Relaxed structures: Pmn21 Cu2ZnSiS4(110) on P63mc AlN(10-10)

1 cell of Cu2ZnSiS4(110) on 4 of AlN(10-10), with [001] along [1-210]; the film is strained by +2.7% and +1.7% in the plane and −1.9% along its normal. The learned potential PET-MAD placed the film on the substrate, for up to three pairs of terminations. DFT then relaxed up to 6 Å on each side of the interface, with the rest of the substrate held and the rest of the film rigid, and the same atoms of each slab alone.

The interface (56 Al, 16 Cu, 56 N, 32 S, 8 Si and 8 Zn atoms), relaxed in r2SCAN+rVV10:
176
Lattice="6.2031 0 0 0 9.9436 0 0 0 50.4" pbc="T T F"
N 3.1 3.088 7.004
N 6.202 3.088 7.004
N 3.1 8.06 7.004
N 6.202 8.06 7.004
Al 3.099 4.838 7.2
Al 6.2 4.838 7.2
Al 3.099 9.81 7.2
Al 6.2 9.81 7.2
N 1.548 0.605 7.833
N 4.65 0.605 7.833
Al 1.55 2.504 7.77
Al 4.652 2.504 7.77
N 1.548 5.576 7.833
N 4.65 5.576 7.833
Al 1.55 7.476 7.77
Al 4.652 7.476 7.77
N 1.55 3.065 9.643
N 4.651 3.065 9.643
N 1.55 8.037 9.643
N 4.651 8.037 9.643
Al 1.55 4.949 9.679
Al 4.651 4.949 9.679
Al 1.55 9.921 9.679
Al 4.651 9.921 9.679
N 3.1 0.586 10.53
N 6.202 0.586 10.53
Al 3.101 2.49 10.526
Al 6.202 2.49 10.526
N 3.1 5.558 10.53
N 6.202 5.558 10.53
Al 3.101 7.461 10.526
Al 6.202 7.461 10.526
N 0 3.066 12.324
N 3.102 3.066 12.324
Al 0 4.963 12.324
Al 3.102 4.963 12.324
N 0 8.038 12.324
N 3.102 8.038 12.324
Al 0 9.935 12.324
Al 3.102 9.935 12.324
N 1.551 0.58 13.219
N 4.652 0.58 13.219
Al 1.551 2.478 13.219
Al 4.652 2.478 13.219
N 1.551 5.552 13.219
N 4.652 5.552 13.219
Al 1.551 7.449 13.219
Al 4.652 7.449 13.219
N 1.551 3.066 15.01
N 4.652 3.066 15.01
Al 1.551 4.963 15.01
Al 4.652 4.963 15.01
N 1.551 8.038 15.01
N 4.652 8.038 15.01
Al 1.551 9.935 15.01
Al 4.652 9.935 15.01
N 0 0.58 15.905
N 3.102 0.58 15.905
Al 0 2.478 15.905
Al 3.102 2.478 15.905
N 0 5.552 15.905
N 3.102 5.552 15.905
Al 0 7.449 15.905
Al 3.102 7.449 15.905
N 0 3.066 17.696
N 3.102 3.066 17.696
Al 0 4.963 17.696
Al 3.102 4.963 17.696
N 0 8.038 17.696
N 3.102 8.038 17.696
Al 0 9.935 17.696
Al 3.102 9.935 17.696
N 1.551 0.58 18.591
N 4.652 0.58 18.591
Al 1.551 2.478 18.591
Al 4.652 2.478 18.591
N 1.551 5.552 18.591
N 4.652 5.552 18.591
Al 1.551 7.449 18.591
Al 4.652 7.449 18.591
Al 1.539 -0.001 20.386
N 1.546 3.07 20.384
N 4.655 3.076 20.395
Al 1.549 4.972 20.386
Al 4.656 4.977 20.405
N 1.555 8.043 20.39
N 4.659 8.028 20.384
Al 4.647 9.928 20.367
N 3.109 0.583 21.236
N 6.173 0.586 21.25
Al 3.093 2.471 21.25
Al 0.006 2.473 21.269
N 0.017 5.548 21.295
N 3.087 5.554 21.273
Al 0.008 7.44 21.275
Al 3.108 7.441 21.272
Al 3.064 0.014 23.042
Al 6.188 0.013 23.069
N 0.019 3.091 23.118
N 3.08 3.094 23.063
Al 0 4.987 23.143
Al 3.098 4.987 23.101
N 3.151 8.055 23.085
N 6.194 8.059 23.079
N 1.523 0.628 23.761
Al 4.637 2.455 23.783
N 4.613 0.628 23.922
Al 1.568 2.386 23.87
N 4.637 5.478 23.882
Al 4.679 7.267 23.868
Al 1.569 7.522 23.896
N 1.559 5.65 23.97
Zn 4.327 9.758 25.687
Cu 1.857 5.741 25.823
S 5.36 7.639 26.07
S 2.154 8.963 26.101
S 2.087 2.745 26.347
Cu 4.226 3.051 26.849
Si 1.39 0.757 27.004
S 5.469 1.162 27.17
Si 4.521 6.639 27.742
S 2.402 6.339 27.852
Cu 1.406 4.263 27.993
S 5.32 4.626 28.008
Cu 4.393 0.165 28.958
S 2.106 0.325 29.004
Zn 1.379 8.012 29.227
S 5.207 7.975 29.28
S 2.102 3.845 30.21
Zn 4.472 3.858 30.162
S 5.21 1.627 30.56
Cu 1.277 1.751 30.577
Cu 4.406 7.319 31.287
S 2.119 7.226 31.389
Si 1.37 5.222 31.714
S 5.415 5.29 31.742
S 2.317 0.882 32.427
Si 4.473 0.951 32.46
S 5.224 8.89 32.787
Cu 1.304 8.803 32.888
Cu 4.396 4.474 33.635
S 2.109 4.572 33.63
S 5.192 2.332 33.937
Zn 1.352 2.338 33.974
Zn 4.452 8.149 34.905
S 2.091 8.161 34.945
Cu 1.297 6.021 35.24
S 5.212 5.919 35.253
Cu 4.406 1.695 35.996
S 2.119 1.603 36.097
Si 1.37 9.543 36.422
S 5.415 9.61 36.451
S 2.317 5.202 37.136
Si 4.473 5.271 37.169
S 5.224 3.267 37.495
Cu 1.304 3.18 37.596
Cu 4.396 8.794 38.344
S 2.109 8.892 38.338
S 5.205 6.657 38.63
Zn 1.357 6.67 38.656
S 2.083 2.493 39.633
Zn 4.46 2.51 39.617
S 5.199 0.286 39.975
Cu 1.309 0.333 40.087
S 2.178 5.888 40.74
Cu 4.476 6.114 40.715
Si 1.385 3.918 41.104
S 5.428 4.031 41.143
Cu 1.086 7.549 41.733
Si 4.514 9.496 41.914
S 2.332 9.395 41.982
S 5.172 7.55 42.326
Cu 4.244 2.748 42.54
Zn 1.13 1.227 42.749
S 2.116 3.269 43.002
S 5.185 0.912 43.429

The strained slab of Pmn21 Cu2ZnSiS4(110) alone (16 Cu, 32 S, 8 Si and 8 Zn atoms), relaxed in r2SCAN+rVV10:
64
Lattice="6.2031 0 0 0 9.9436 0 0 0 32" pbc="T T F"
S 2.079 9.589 7
S 5.21 7.217 7.425
Zn 4.216 9.251 7.705
Cu 1.139 7.74 7.861
S 2.058 2.939 8.136
Si 1.41 0.986 8.534
S 5.422 1.081 8.463
Cu 4.182 2.917 8.698
S 2.314 6.466 9.271
Si 4.48 6.565 9.324
Cu 1.341 4.408 9.721
S 5.261 4.59 9.69
Cu 4.384 0.204 10.355
S 2.083 0.249 10.468
Zn 1.343 7.955 10.823
S 5.169 7.981 10.802
S 2.088 3.844 11.805
Zn 4.445 3.817 11.781
S 5.197 1.58 12.086
Cu 1.284 1.694 12.086
Cu 4.395 7.32 12.847
S 2.108 7.227 12.949
Si 1.358 5.223 13.274
S 5.404 5.291 13.302
S 2.306 0.883 13.987
Si 4.462 0.952 14.02
S 5.213 8.891 14.347
Cu 1.292 8.804 14.447
Cu 4.385 4.475 15.195
S 2.097 4.573 15.19
Zn 1.341 2.339 15.534
S 5.181 2.333 15.497
Zn 4.441 8.15 16.465
S 2.08 8.162 16.505
S 5.201 5.92 16.813
Cu 1.285 6.021 16.8
Cu 4.395 1.696 17.556
S 2.108 1.604 17.657
Si 1.358 9.543 17.983
S 5.404 9.611 18.011
S 2.306 5.203 18.696
Si 4.462 5.272 18.729
S 5.213 3.268 19.055
Cu 1.292 3.18 19.156
Cu 4.385 8.795 19.904
S 2.097 8.893 19.898
Zn 1.346 6.671 20.216
S 5.194 6.658 20.19
S 2.072 2.494 21.193
Zn 4.449 2.511 21.177
S 5.188 0.287 21.535
Cu 1.298 0.334 21.647
S 2.167 5.889 22.3
Cu 4.464 6.115 22.275
Si 1.373 3.919 22.664
S 5.416 4.032 22.703
Cu 1.074 7.55 23.294
S 2.32 9.396 23.542
Si 4.503 9.497 23.474
S 5.161 7.551 23.886
Cu 4.233 2.749 24.1
Zn 1.118 1.228 24.309
S 2.105 3.27 24.562
S 5.173 0.913 24.989
